Relaxed surfaces of Cs2ZrTe3O12 (R-3m)

Miller indices refer to the conventional cell with roughly a = 7.4 Å, c = 18.5 Å. A slab's termination, or an adsorbate's site, needn't be the most stable one. Unless it was free, the lattice is the bulk crystal's, which may come from another functional.

A (0001) slab with Cs2Te6O12 beyond the crystal's formula (Cs10O60Te18Zr4), relaxed in r2SCAN+rVV10:
92
Lattice="7.2346 0 0 0 12.5308 0 0 0 33.1186" pbc="T T F"
Cs 0.265 0.125 8.412
O 4.597 11.332 9.13
O 2.905 1.228 9.664
O 0.957 8.153 9.806
O 4.235 3.744 9.996
Te 2.322 3.162 10.186
O 1.736 5.277 10.272
O 5.508 0.979 10.41
Te 5.351 9.597 10.396
O 7.195 10.531 10.387
O 2.229 11.405 10.412
Te 3.945 12.417 10.543
Te 0.165 6.223 10.601
O 0.503 2.295 10.669
Te 5.894 2.978 10.747
O 3.379 8.897 10.667
Te 1.641 9.624 10.712
O 6.461 4.738 11.494
O 4.847 11.014 11.613
O 5.84 8.643 12.026
O 2.586 3.174 12.052
O 3.404 0.461 12.263
O 0.647 6.763 12.322
O 5.425 2.627 12.516
O 1.418 9.567 12.538
Cs 3.665 6.246 12.729
Cs 0.12 0.024 12.912
Zr 3.656 2.089 13.478
Zr 7.211 8.351 13.52
Cs 0.103 4.197 14.376
Cs 3.681 10.471 14.394
O 5.043 1.184 14.746
O 2.2 1.296 14.741
O 3.598 3.774 14.712
O 1.452 7.517 14.743
O 5.783 7.515 14.725
O 7.151 10.01 14.756
O 0.007 1.629 16.14
O 5.04 5.458 16.145
O 1.401 11.714 16.14
O 2.201 5.442 16.192
O 3.623 7.909 16.181
O 5.798 11.698 16.237
Te 3.627 4.179 16.539
Te 1.809 1.044 16.559
Te 5.426 1.044 16.559
Te 1.809 7.31 16.559
Te 5.426 7.31 16.559
Te 7.225 10.44 16.579
O 5.054 2.921 16.881
O 7.229 6.711 16.937
O 1.416 9.178 16.927
O 3.61 0.46 16.979
O 2.216 2.905 16.979
O 5.812 9.162 16.974
O 1.418 0.793 18.378
O 5.809 0.905 18.373
O 3.701 4.609 18.362
O 2.165 7.102 18.375
O 5.069 7.104 18.394
O 0.02 10.845 18.407
Cs 7.171 4.149 18.724
Cs 3.515 10.422 18.742
Zr 7.196 0 19.641
Zr 3.641 6.268 19.598
Cs 3.497 2.065 20.207
Cs 7.187 8.374 20.39
O 2.199 5.052 20.58
O 5.427 11.992 20.603
O 2.97 7.856 20.797
O 0.213 1.628 20.855
O 5.012 5.977 21.092
O 1.032 11.445 21.066
O 6.005 3.605 21.506
O 4.391 9.881 21.625
Te 1.976 4.995 22.406
Te 4.958 11.641 22.372
O 3.115 12.324 22.449
O 0.239 5.723 22.452
Te 3.452 8.396 22.517
Te 6.907 2.203 22.575
O 5.344 1.11 22.709
O 1.388 3.214 22.707
O 3.657 4.089 22.732
Te 5.501 5.022 22.722
O 1.881 9.342 22.846
Te 1.295 11.457 22.932
O 6.617 10.875 23.122
O 2.66 6.466 23.312
O 0.713 0.86 23.454
O 6.255 3.287 23.988
Cs 3.352 1.963 24.706

A (0001) slab with Cs2Te6O12 beyond the crystal's formula (Cs10O60Te18Zr4, net moment 2 μB), relaxed in r2SCAN+rVV10:
92
Lattice="7.2346 0 0 0 12.5308 0 0 0 33.1186" pbc="T T F"
Cs 0.262 0.131 8.427
O 4.587 11.347 9.13
O 2.883 1.237 9.677
O 0.951 8.165 9.802
O 4.231 3.735 10.03
Te 2.313 3.158 10.202
O 1.747 5.297 10.271
O 5.495 0.991 10.393
Te 5.348 9.604 10.401
O 7.19 10.538 10.395
O 2.222 11.411 10.416
Te 3.935 12.424 10.546
Te 0.168 6.226 10.59
Te 5.912 2.967 10.735
O 3.375 8.903 10.668
Te 1.637 9.629 10.715
O 0.496 2.24 10.818
O 6.463 4.73 11.469
O 4.842 11.024 11.613
O 5.833 8.651 12.03
O 2.581 3.19 12.066
O 3.4 0.468 12.264
O 0.632 6.76 12.318
O 5.414 2.629 12.497
O 1.415 9.565 12.54
Cs 3.666 6.242 12.719
Cs 0.107 0.013 12.937
Zr 3.659 2.096 13.479
Zr 7.208 8.346 13.52
Cs 0.106 4.188 14.357
Cs 3.678 10.468 14.398
O 5.046 1.194 14.746
O 2.199 1.3 14.742
O 3.602 3.778 14.715
O 1.45 7.513 14.743
O 5.782 7.511 14.724
O 7.151 10.004 14.755
O 0.007 1.634 16.146
O 1.398 11.715 16.136
O 2.198 5.44 16.195
O 5.045 5.455 16.15
O 3.623 7.904 16.178
O 5.802 11.701 16.226
Te 3.628 4.18 16.542
Te 1.809 1.044 16.559
Te 5.426 1.044 16.559
Te 1.809 7.31 16.559
Te 5.426 7.31 16.559
Te 7.224 10.439 16.576
O 5.05 2.918 16.892
O 7.229 6.715 16.941
O 1.419 9.179 16.924
O 3.61 0.454 16.973
O 2.22 2.904 16.983
O 5.807 9.164 16.968
O 1.418 0.788 18.377
O 5.806 0.894 18.373
O 3.701 4.615 18.363
O 2.167 7.106 18.376
O 5.07 7.109 18.394
O 0.015 10.841 18.404
Cs 7.174 4.151 18.72
Cs 3.512 10.431 18.761
Zr 3.644 6.273 19.598
Zr 7.193 12.523 19.639
Cs 3.511 2.076 20.182
Cs 7.186 8.377 20.4
O 2.202 5.054 20.578
O 5.438 11.99 20.621
O 2.985 7.859 20.8
O 0.217 1.621 20.854
O 5.019 5.968 21.089
O 1.036 11.43 21.053
O 6.01 3.595 21.505
O 4.389 9.889 21.649
O 3.121 12.379 22.301
Te 1.981 4.99 22.403
Te 4.94 11.652 22.383
O 0.243 5.716 22.45
Te 3.449 8.393 22.529
Te 6.917 2.195 22.572
O 5.357 1.097 22.725
O 1.395 3.208 22.702
O 3.662 4.081 22.724
Te 5.504 5.015 22.717
O 1.87 9.323 22.847
Te 1.305 11.461 22.916
O 6.62 10.884 23.089
O 2.666 6.455 23.316
O 0.734 0.852 23.442
O 6.265 3.272 23.988
Cs 3.356 1.957 24.692

A (0001) slab with Te6O10 beyond the crystal's formula (Cs8O58Te18Zr4), relaxed in r2SCAN+rVV10:
88
Lattice="7.2346 0 0 0 12.5308 0 0 0 29.3036" pbc="T T F"
O 5.077 5.786 7.871
O 6.005 11.693 7.934
O 6.06 8.909 8.101
O 0.575 2.043 8.249
O 3.763 0.829 8.331
Te 5.785 1.363 8.326
O 1.584 12.036 8.256
O 2.038 5.486 8.358
O 3.591 7.961 8.354
Te 0.178 10.597 8.365
Te 3.779 4.25 8.521
Te 1.681 7.276 8.713
Te 5.346 7.373 8.836
Te 2.06 1.204 8.991
O 5.377 3.135 9.045
O 7.049 6.708 9.393
O 2.64 2.903 9.645
O 6.087 0.807 10.112
O 3.972 5.046 10.219
O 0.051 10.683 10.264
O 2.087 7.317 10.554
O 4.979 7.679 10.643
O 1.804 0.607 10.719
Cs 3.69 10.492 10.695
Cs 0.098 4.202 10.967
Zr 0.002 12.376 11.552
Zr 3.612 6.441 11.663
Cs 3.755 2.188 12.434
Cs 0.029 8.37 12.525
O 7.178 1.596 12.704
O 2.178 5.541 12.849
O 5.072 5.536 12.848
O 1.392 11.497 12.826
O 5.815 11.586 12.797
O 3.581 8.044 12.96
O 1.388 3.389 14.116
O 5.856 3.387 14.157
O 3.624 11.995 14.161
O 0.003 5.865 14.324
O 5.081 9.605 14.412
Te 0.007 2.071 14.513
O 2.134 9.59 14.49
Te 1.809 5.221 14.652
Te 5.426 5.221 14.652
Te 1.809 11.487 14.652
Te 5.426 11.487 14.652
O 1.484 0.852 14.813
Te 3.61 8.371 14.791
O 5.771 0.837 14.891
O 3.614 4.578 14.98
O 4.996 7.056 15.147
O 7.228 10.979 15.142
O 2.229 7.054 15.187
O 0.037 2.398 16.343
O 1.439 4.902 16.455
O 5.78 4.906 16.456
O 5.037 11.387 16.506
O 2.226 11.476 16.477
O 3.674 8.847 16.6
Cs 3.588 2.072 16.779
Cs 7.097 8.254 16.87
Zr 0.005 4.002 17.641
Zr 3.615 10.597 17.752
Cs 3.519 6.24 18.337
O 1.813 9.836 18.585
Cs 7.162 12.481 18.609
O 5.873 2.763 18.661
O 1.53 3.126 18.75
O 3.567 12.29 19.039
O 6.88 5.396 19.085
O 4.765 9.636 19.192
O 0.978 7.54 19.658
O 3.803 3.734 19.911
O 5.475 7.307 20.259
Te 1.557 9.238 20.313
Te 5.506 3.069 20.467
Te 1.936 3.166 20.59
Te 7.073 6.193 20.782
O 0.027 2.482 20.949
O 1.579 4.957 20.945
Te 3.44 12.376 20.939
Te 5.067 9.079 20.977
O 7.089 9.613 20.973
O 2.034 10.937 21.047
O 3.042 8.399 21.055
O 4.792 1.533 21.203
O 5.775 4.657 21.433
O 4.847 11.28 21.37

A (0001) slab with Te6O8 beyond the crystal's formula (Cs8O56Te18Zr4), relaxed in r2SCAN+rVV10:
86
Lattice="7.2346 0 0 0 12.5308 0 0 0 29.3036" pbc="T T F"
O 2.464 6.581 7.726
O 1.305 3.58 8.036
O 0.398 12.209 8.044
O 5.276 7.477 8.377
Te 3.594 8.245 8.438
Te 7.001 2.022 8.535
O 3.791 4.402 8.51
O 5.267 1.128 8.628
Te 5.044 11.688 8.645
Te 5.678 5.248 8.665
Te 1.704 11.106 8.719
O 3.161 12.361 8.701
Te 2.032 5.096 8.774
O 0.336 5.897 9.209
O 4.144 9.972 9.348
O 6.127 3.467 9.462
O 0.424 1.491 10.225
O 3.071 7.718 10.186
O 5.218 5.73 10.435
O 5.648 11.782 10.418
O 1.345 11.208 10.541
O 2.316 4.974 10.625
Cs 3.566 2.165 10.92
Cs 7.152 8.277 11.009
Zr 3.624 6.27 11.602
Zr 7.225 12.502 11.584
Cs 7.191 4.17 12.391
Cs 3.63 10.38 12.458
O 1.47 0.774 12.783
O 5.857 0.885 12.817
O 2.141 7.081 12.833
O 7.161 10.849 12.833
O 3.716 4.618 12.852
O 4.992 7.173 12.876
O 3.671 0.452 14.209
O 2.243 2.874 14.18
O 1.381 9.144 14.241
O 5.081 2.935 14.304
O 7.179 6.724 14.271
O 5.774 9.199 14.332
Te 1.853 1.021 14.602
Te 5.466 1.068 14.65
Te 3.617 4.177 14.652
Te 1.769 7.286 14.653
Te 5.382 7.333 14.702
Te 0 10.442 14.652
O 0.055 1.63 15.032
O 2.153 5.419 14.999
O 1.461 11.685 14.971
O 4.991 5.48 15.123
O 3.564 7.902 15.095
O 5.854 11.741 15.063
O 2.243 1.181 16.428
O 5.094 1.272 16.471
O 3.518 3.736 16.451
O 1.378 7.468 16.487
O 5.765 7.58 16.521
O 0.073 10.036 16.471
Cs 3.604 10.504 16.846
Cs 0.044 4.184 16.913
Zr 3.61 2.084 17.701
Zr 0.01 8.382 17.72
Cs 0.082 0.077 18.294
Cs 3.668 6.188 18.384
O 4.919 3.38 18.679
O 5.89 9.676 18.763
O 2.017 2.624 18.869
O 1.586 9.103 18.885
O 4.164 0.636 19.118
O 6.811 6.863 19.078
O 1.108 4.887 19.841
O 3.091 10.913 19.956
O 6.898 2.457 20.095
Te 5.202 3.258 20.53
Te 1.556 3.105 20.639
O 4.073 8.524 20.603
Te 5.53 9.778 20.584
O 1.968 7.226 20.676
Te 2.19 9.196 20.658
O 3.444 3.952 20.794
Te 0.234 6.332 20.768
Te 3.641 0.109 20.866
O 1.959 0.877 20.926
O 5.93 4.774 21.268
O 6.836 8.675 21.259
O 4.77 1.773 21.578

A (0001) slab with Cs6Te6O18 beyond the crystal's formula (Cs10O42Te12Zr2, net moment 2 μB), relaxed in r2SCAN+rVV10:
66
Lattice="7.2346 0 0 0 12.5308 0 0 0 30.0308" pbc="T T F"
Cs 0 12.163 8.844
Cs 3.617 10.567 10.042
O 2.086 1.132 10.105
O 5.149 1.132 10.105
Cs 0 3.876 10.065
O 0 9.558 10.375
O 2.295 5.243 11.421
O 4.94 5.243 11.421
O 3.617 7.826 11.369
O 1.378 11.558 11.584
O 5.856 11.558 11.584
O 0 1.557 11.667
Te 1.818 0.912 11.898
Te 5.417 0.912 11.898
Te 1.77 7.28 11.911
Te 5.465 7.28 11.911
Te 0 10.265 12.081
Te 3.617 4.118 12.178
O 3.617 0.297 12.302
O 2.227 2.826 12.272
O 5.008 2.826 12.272
O 0 6.46 12.346
O 1.415 9.068 12.676
O 5.82 9.068 12.676
O 1.487 0.76 13.749
O 5.748 0.76 13.749
O 2.205 6.859 13.674
O 5.029 6.859 13.674
O 0 10.842 13.869
O 3.617 4.422 13.99
Cs 3.617 10.614 14.332
Cs 0 4.136 14.387
Zr 0 0 15.015
Zr 3.617 6.265 15.015
Cs 0 8.395 15.644
Cs 3.617 1.917 15.699
O 3.617 8.109 16.041
O 0 1.688 16.162
O 1.487 11.771 16.282
O 5.748 11.771 16.282
O 2.205 5.672 16.357
O 5.029 5.672 16.357
O 1.415 3.463 17.355
O 5.82 3.463 17.355
O 0 6.071 17.684
O 3.617 12.233 17.729
O 2.227 9.704 17.759
O 5.008 9.704 17.759
Te 0 2.266 17.949
Te 3.617 8.412 17.852
Te 1.77 5.251 18.119
Te 5.465 5.251 18.119
Te 1.818 11.619 18.133
Te 5.417 11.619 18.133
O 1.378 0.973 18.447
O 5.856 0.973 18.447
O 0 10.974 18.364
O 2.295 7.287 18.609
O 4.94 7.287 18.609
O 3.617 4.704 18.662
O 0 2.972 19.656
O 2.086 11.399 19.926
O 5.149 11.399 19.926
Cs 3.617 1.963 19.989
Cs 0 8.655 19.966
Cs 0 0.368 21.187

A (0001) slab with Cs2Te6O14 beyond the crystal's formula (Cs10O62Te18Zr4), relaxed in r2SCAN+rVV10:
94
Lattice="7.2346 0 0 0 12.5308 0 0 0 33.1186" pbc="T T F"
Cs 7.227 12.401 8.335
O 2.474 10.403 9.05
O 4.989 1.713 9.576
O 5.892 8.134 9.624
O 5.894 4.795 9.88
O 1.941 1.376 10.077
O 1.629 7.809 10.062
O 3.424 3.868 10.186
Te 0.146 6.524 10.223
O 5.142 11.313 10.232
Te 3.423 0.068 10.35
O 0.157 10.246 10.377
Te 5.218 3.246 10.594
Te 1.575 3.275 10.638
Te 1.997 9.624 10.642
Te 5.586 9.578 10.72
O 3.8 8.989 11.094
O 6.963 2.616 11.163
O 1.25 5.189 11.199
O 2.411 11.368 11.501
O 4.014 0.775 12.009
O 6.801 6.996 11.96
O 2.012 2.889 12.408
O 4.865 3.437 12.421
O 1.563 9.084 12.408
O 5.875 9.611 12.541
Cs 3.654 6.344 12.706
Cs 7.164 0.037 12.877
Zr 3.593 2.144 13.507
Zr 0.034 8.349 13.514
Cs 7.223 4.234 14.298
Cs 3.562 10.477 14.355
O 2.192 1.241 14.731
O 5.039 1.289 14.738
O 1.424 7.451 14.728
O 5.816 7.479 14.733
O 0.045 10.017 14.737
O 3.598 3.797 14.753
O 3.616 7.875 16.127
O 5.83 11.721 16.14
O 7.234 1.646 16.157
O 2.172 5.441 16.217
O 5.053 5.436 16.214
O 1.419 11.721 16.176
Te 0.004 10.437 16.546
Te 1.809 1.044 16.559
Te 5.426 1.044 16.559
Te 3.613 4.182 16.572
Te 1.809 7.31 16.559
Te 5.426 7.31 16.559
O 2.199 2.898 16.943
O 1.446 9.178 16.901
O 5.799 9.183 16.904
O 3.618 0.442 16.962
O 5.022 2.898 16.979
O 0.001 6.744 16.992
O 1.426 0.848 18.388
O 5.813 0.799 18.381
O 3.573 4.603 18.381
O 5.036 7.14 18.385
O 2.193 7.168 18.391
O 0.019 10.822 18.365
Cs 0.056 4.142 18.764
Cs 3.629 10.385 18.821
Zr 3.583 6.271 19.605
Zr 0.024 12.475 19.612
Cs 3.688 2.051 20.241
Cs 7.198 8.276 20.413
O 4.977 5.008 20.577
O 2.054 5.536 20.71
O 5.987 11.182 20.698
O 1.605 11.73 20.711
O 6.838 1.314 21.109
O 4.051 7.623 21.158
O 1.206 3.252 21.617
O 2.367 9.431 21.919
O 7.052 5.63 22.024
O 3.889 12.004 21.955
Te 5.265 5.041 22.399
Te 1.621 4.995 22.477
Te 2.043 11.344 22.481
Te 5.634 11.373 22.524
O 3.46 4.373 22.742
Te 0.194 2.021 22.768
O 5.71 3.306 22.887
Te 3.471 8.096 22.895
O 0.194 10.752 22.932
O 1.676 0.712 23.041
O 1.988 6.81 23.056
O 4.958 9.824 23.239
O 5.863 0.376 23.542
O 4.96 6.485 23.495
O 1.143 4.217 24.068
Cs 3.625 2.219 24.784

A (0001) slab with Cs2Te6O14 beyond the crystal's formula (Cs10O62Te18Zr4, net moment 2 μB), relaxed in r2SCAN+rVV10:
94
Lattice="7.2346 0 0 0 12.5308 0 0 0 33.1186" pbc="T T F"
Cs 7.195 12.394 8.33
O 2.447 10.395 9.037
O 5.035 1.787 9.534
O 5.881 8.134 9.636
O 5.823 4.868 9.921
O 1.616 7.811 10.066
O 1.845 1.373 10.159
O 3.378 3.853 10.18
Te 0.123 6.536 10.213
O 5.116 11.31 10.235
Te 3.393 0.081 10.326
O 0.14 10.252 10.381
Te 5.193 3.283 10.593
Te 1.982 9.628 10.632
Te 1.555 3.269 10.684
Te 5.571 9.586 10.726
O 3.784 8.991 11.091
O 6.949 2.691 11.203
O 1.236 5.185 11.18
O 2.403 11.383 11.48
O 4.003 0.809 11.975
O 6.807 6.998 11.962
O 4.836 3.458 12.418
O 1.552 9.105 12.406
O 1.997 2.915 12.453
O 5.859 9.607 12.548
Cs 3.641 6.353 12.703
Cs 7.158 0.044 12.862
Zr 3.595 2.142 13.509
Zr 0.032 8.352 13.512
Cs 7.204 4.245 14.307
Cs 3.552 10.478 14.354
O 2.195 1.233 14.73
O 5.04 1.287 14.736
O 1.423 7.456 14.727
O 5.816 7.477 14.733
O 0.046 10.022 14.736
O 3.607 3.795 14.756
O 3.615 7.877 16.128
O 5.828 11.722 16.14
O 7.233 1.644 16.154
O 2.174 5.442 16.214
O 5.053 5.437 16.219
O 1.42 11.721 16.182
Te 0.004 10.438 16.546
Te 1.809 1.044 16.559
Te 5.426 1.044 16.559
Te 3.614 4.182 16.573
Te 1.809 7.31 16.559
Te 5.426 7.31 16.559
O 2.197 2.899 16.937
O 1.443 9.177 16.905
O 5.799 9.183 16.9
O 3.619 0.444 16.964
O 5.024 2.897 16.978
O 0.002 6.743 16.991
O 5.812 0.802 18.383
O 1.423 0.855 18.388
O 3.571 4.598 18.382
O 5.036 7.142 18.386
O 2.194 7.163 18.391
O 0.01 10.824 18.363
Cs 0.065 4.141 18.765
Cs 3.648 10.374 18.812
Zr 3.586 6.267 19.606
Zr 0.022 12.477 19.61
Cs 3.694 2.044 20.256
Cs 7.211 8.266 20.415
O 4.993 5.012 20.571
O 2.066 5.515 20.713
O 6.016 11.161 20.7
O 1.62 11.705 20.665
O 6.849 1.28 21.144
O 4.044 7.622 21.157
O 1.214 3.236 21.638
O 2.381 9.435 21.939
O 3.903 11.928 21.916
O 7.068 5.628 22.028
Te 5.281 5.034 22.393
Te 2.062 11.35 22.435
Te 1.635 4.991 22.486
Te 5.659 11.336 22.525
O 3.477 4.368 22.737
Te 0.225 2.008 22.793
O 5.736 3.309 22.884
Te 3.495 8.083 22.906
O 0.24 10.766 22.938
O 1.772 0.716 22.959
O 2.002 6.808 23.052
O 5.029 9.751 23.198
O 4.971 6.486 23.482
O 5.817 0.301 23.585
O 1.17 4.224 24.082
Cs 3.657 2.225 24.788

A (0001) slab with Cs2Te6O8 beyond the crystal's formula (Cs10O56Te18Zr4, net moment 0.4 μB), relaxed in r2SCAN+rVV10:
88
Lattice="7.2346 0 0 0 12.5308 0 0 0 33.1186" pbc="T T F"
Cs 7.179 0.057 8.383
O 1.712 10.555 9.218
O 4.95 1.307 9.885
O 2.122 1.011 10.112
O 0.056 2.804 10.118
O 7.099 8.711 10.051
Te 2.024 3.019 10.399
O 2.199 7.587 10.362
Te 3.746 12.458 10.388
Te 5.396 3.362 10.491
O 5.683 11.072 10.53
Te 0.411 6.222 10.572
Te 5.187 9.272 10.567
Te 1.634 9.356 10.572
O 1.722 4.953 11.056
O 6.052 5.117 11.168
O 3.346 9.9 11.278
O 3.789 0.235 12.243
O 2.115 2.671 12.242
O 5.185 2.816 12.271
O 0.388 6.894 12.305
O 0.995 9.797 12.273
O 5.503 8.869 12.365
Cs 7.222 0.144 12.779
Cs 3.648 6.304 12.991
Zr 3.646 1.955 13.481
Zr 7.183 8.483 13.567
Cs 0.041 4.221 14.242
Cs 3.574 10.458 14.372
O 3.629 3.69 14.615
O 2.211 1.142 14.708
O 5.059 1.13 14.71
O 5.772 7.591 14.735
O 1.452 7.656 14.732
O 7.196 10.107 14.813
O 0.003 1.579 16.1
O 2.238 5.47 16.051
O 5.017 5.467 16.069
O 3.617 7.946 16.233
O 1.449 11.69 16.306
O 5.765 11.69 16.321
Te 3.628 4.163 16.449
Te 1.809 1.044 16.559
Te 5.426 1.044 16.559
Te 1.809 7.31 16.559
Te 5.426 7.31 16.559
Te 7.224 10.457 16.669
O 2.169 2.929 16.812
O 5.087 2.93 16.797
O 0 6.674 16.886
O 3.614 0.51 17.018
O 5.835 9.152 17.05
O 1.379 9.149 17.067
O 3.656 4.513 18.306
O 1.406 0.946 18.411
O 5.793 0.958 18.409
O 2.165 6.963 18.386
O 5.08 7.028 18.383
O 7.223 10.929 18.504
Cs 0.043 4.161 18.747
Cs 3.576 10.398 18.877
Zr 7.206 0.134 19.637
Zr 3.669 6.136 19.552
Cs 7.204 8.315 20.127
Cs 3.63 1.944 20.34
O 2.622 4.822 20.845
O 5.349 5.751 20.753
O 3.229 7.726 20.814
O 5.667 11.803 20.848
O 7.063 1.853 20.876
O 1.502 11.948 20.877
O 0.272 4.72 21.84
O 4.8 9.502 21.95
O 1.895 9.666 22.062
Te 1.984 5.263 22.546
Te 3.206 8.397 22.546
O 5.169 3.547 22.589
Te 5.665 5.347 22.551
Te 5.456 11.257 22.627
Te 7.106 2.161 22.731
Te 1.594 11.6 22.72
O 1.418 7.033 22.756
O 1.496 1.077 23.007
O 3.561 11.815 23
O 3.753 5.909 23.067
O 5.902 0.781 23.234
O 1.906 4.065 23.9
Cs 3.673 2.031 24.736

A (0001) slab with Cs6Te6O20 beyond the crystal's formula (Cs10O44Te12Zr2), relaxed in r2SCAN+rVV10:
68
Lattice="7.2346 0 0 0 12.5308 0 0 0 30.0308" pbc="T T F"
Cs 0 12.459 8.788
Cs 0 3.999 9.918
Cs 3.617 10.895 9.973
O 2.09 1.254 10.149
O 5.144 1.254 10.149
O 3.617 3.883 10.062
O 0 9.85 10.238
O 3.617 7.981 11.431
O 2.173 5.582 11.521
O 5.062 5.582 11.521
O 1.398 11.733 11.605
O 5.837 11.733 11.605
O 0 1.739 11.717
O 0 6.945 11.665
Te 3.617 4.184 11.837
Te 1.822 1.106 11.945
Te 5.412 1.106 11.945
Te 0 10.47 11.96
Te 1.851 7.39 12.072
Te 5.384 7.39 12.072
O 3.617 0.482 12.394
O 2.205 2.982 12.392
O 5.029 2.982 12.392
O 1.467 9.225 12.473
O 5.768 9.225 12.473
O 3.617 4.758 13.662
O 1.452 0.848 13.786
O 5.782 0.848 13.786
O 0 10.844 13.807
O 2.083 7.136 13.883
O 5.152 7.136 13.883
Cs 0 3.987 14.199
Cs 3.617 10.579 14.422
Zr 0 0 15.015
Zr 3.617 6.265 15.015
Cs 3.617 1.952 15.609
Cs 0 8.544 15.832
O 2.083 5.395 16.148
O 5.152 5.395 16.148
O 0 1.687 16.224
O 1.452 11.682 16.245
O 5.782 11.682 16.245
O 3.617 7.773 16.369
O 1.467 3.306 17.558
O 5.768 3.306 17.558
O 2.205 9.549 17.639
O 5.029 9.549 17.639
O 3.617 12.049 17.637
Te 1.851 5.141 17.959
Te 5.384 5.141 17.959
Te 0 2.061 18.07
Te 1.822 11.425 18.086
Te 5.412 11.425 18.086
Te 3.617 8.347 18.193
O 0 10.792 18.314
O 1.398 0.798 18.426
O 5.837 0.798 18.426
O 0 5.586 18.365
O 2.173 6.949 18.51
O 5.062 6.949 18.51
O 3.617 4.55 18.6
O 0 2.681 19.793
O 2.09 11.277 19.882
O 5.144 11.277 19.882
O 3.617 8.648 19.969
Cs 3.617 1.636 20.057
Cs 0 8.532 20.113
Cs 0 0.072 21.243

A (0001) slab with Te6O12 beyond the crystal's formula (Cs8O60Te18Zr4), relaxed in r2SCAN+rVV10:
90
Lattice="7.2346 0 0 0 12.5308 0 0 0 32.1847" pbc="T T F"
O 2.693 6.492 8.837
O 5.89 4.029 9.16
O 4.628 10.349 9.228
O 5.902 0.891 9.525
O 1.634 3.776 9.524
Te 0.085 2.409 9.706
O 5.139 7.296 9.843
O 0.173 6.166 9.898
Te 3.435 8.256 10.014
Te 1.752 11.822 10.037
O 3.548 0.164 10.057
Te 5.62 5.492 10.246
Te 5.261 11.778 10.173
Te 1.992 5.483 10.251
O 7.039 11.118 10.395
O 1.226 1.019 10.67
O 3.845 4.911 10.687
O 2.364 7.177 11.225
O 6.832 2.867 11.467
O 4.081 8.958 11.684
O 2.087 11.054 11.719
O 1.601 4.86 11.985
O 5.012 11.694 12.029
O 5.943 5.52 12.059
Cs 3.657 2.233 12.292
Cs 7.126 8.531 12.363
Zr 3.627 10.452 13.015
Zr 0.024 4.195 13.062
Cs 0.062 0.036 13.824
Cs 3.595 6.312 13.932
O 1.414 3.281 14.265
O 5.811 3.324 14.266
O 0.033 5.846 14.294
O 2.194 9.604 14.26
O 5.046 9.622 14.276
O 3.562 12.137 14.26
O 2.171 1.269 15.738
O 5.046 1.264 15.711
O 3.618 3.702 15.665
O 1.423 7.544 15.712
O 5.826 7.538 15.709
O 0 9.996 15.686
Te 3.609 -0.001 16.078
Te 1.809 3.133 16.092
Te 5.426 3.133 16.092
Te 0.009 6.266 16.106
Te 1.809 9.398 16.092
Te 5.426 9.398 16.092
O 1.446 4.997 16.447
O 0 2.563 16.52
O 5.806 5.001 16.473
O 3.618 8.8 16.498
O 2.194 11.252 16.473
O 5.026 11.258 16.476
O 3.584 0.42 17.89
O 5.041 2.941 17.918
O 2.203 2.984 17.919
O 0.055 6.659 17.924
O 1.423 9.192 17.925
O 5.806 9.174 17.909
Cs 0.022 12.484 18.253
Cs 3.555 6.229 18.361
Zr 3.594 2.07 19.122
Zr 7.225 8.345 19.169
Cs 3.726 10.265 19.821
Cs 7.195 4.032 19.892
O 4.909 0.746 20.126
O 2.017 1.406 20.2
O 5.84 7.103 20.156
O 1.53 7.742 20.466
O 6.771 9.838 20.501
O 4.02 3.398 20.718
O 1.253 11.619 20.959
O 7.007 1.355 21.497
O 2.391 5.247 21.514
O 3.813 7.678 21.789
Te 1.625 0.782 21.934
Te 5.232 0.773 21.938
Te 5.591 7.018 22.012
O 0.069 6.102 22.127
Te 1.865 6.974 22.147
Te 0.182 10.54 22.17
O 3.444 0.099 22.287
O 5.713 11.5 22.342
Te 3.532 3.856 22.479
O 1.984 2.489 22.661
O 4.95 5.374 22.659
O 4.962 2.237 23.025
O 6.224 8.447 22.957
O 0.925 12.304 23.347

A (0001) slab with Te6O8 beyond the crystal's formula (Cs8O56Te18Zr4), relaxed in r2SCAN+rVV10:
86
Lattice="7.2346 0 0 0 12.5308 0 0 0 29.3036" pbc="T T F"
O 0.197 0.359 8.106
O 2.182 5.665 8.165
Te 4.932 7.455 8.346
O 2.964 8.207 8.27
O 6.98 6.734 8.35
O 5.396 9.206 8.527
Te 0.068 10.546 8.526
O 4.781 12.334 8.47
Te 2.073 0.594 8.575
Te 5.65 1.41 8.598
O 1.946 11.141 8.579
O 1.519 2.898 8.723
Te 3.123 3.856 8.697
Te 1.467 7.248 8.891
O 3.957 2.189 9.391
O 0.769 8.95 9.445
O 4.751 7.013 10.175
O 6.844 11.059 10.261
O 1.814 0.548 10.434
O 6.239 1.39 10.4
O 3.272 4.487 10.469
O 1.751 6.877 10.675
Cs 3.734 10.383 10.837
Cs 7.196 4.231 11.07
Zr 0.091 0.078 11.54
Zr 3.525 6.183 11.642
Cs 3.654 2.065 12.449
Cs 7.146 8.47 12.443
O 5.806 11.753 12.744
O 0.125 1.7 12.834
O 5.043 5.464 12.833
O 3.55 7.891 12.833
O 1.425 11.648 12.817
O 2.176 5.351 12.928
O 5.87 3.408 14.203
O 4.981 9.658 14.171
O 3.585 12.073 14.207
O 0.026 5.826 14.294
O 2.154 9.581 14.305
O 1.471 3.317 14.387
Te 1.792 11.463 14.637
Te 5.415 11.516 14.555
Te 0 2.088 14.652
Te 1.82 5.192 14.749
Te 5.443 5.244 14.667
Te 3.617 8.354 14.652
O 5.764 0.86 14.917
O 5.081 7.127 14.999
O 7.208 10.882 15.01
O 1.364 0.769 15.101
O 3.65 4.635 15.096
O 2.253 7.049 15.133
O 5.058 11.357 16.376
O 7.11 2.477 16.47
O 5.81 5.06 16.486
O 3.684 8.817 16.471
O 2.192 11.244 16.471
O 1.429 4.954 16.559
Cs 3.581 2.112 16.854
Cs 0.089 8.238 16.86
Zr 3.709 10.525 17.661
Zr 7.144 4.099 17.764
Cs 0.039 12.476 18.233
Cs 3.5 6.324 18.466
O 5.483 9.83 18.628
O 3.963 12.221 18.835
O 0.996 2.787 18.904
O 5.421 3.629 18.869
O 0.39 5.649 19.043
O 2.483 9.694 19.129
O 3.278 1.988 19.912
O 6.466 7.757 19.859
Te 5.768 9.46 20.412
Te 4.112 0.321 20.607
O 5.716 1.279 20.581
Te 1.584 2.767 20.706
Te 5.161 3.583 20.728
O 5.289 5.566 20.725
O 2.453 4.373 20.833
Te 7.167 6.161 20.778
O 1.839 7.502 20.776
O 4.271 8.501 21.033
Te 2.302 9.252 20.957
O 0.255 9.974 20.953
O 5.052 11.042 21.138
O 7.038 3.818 21.197
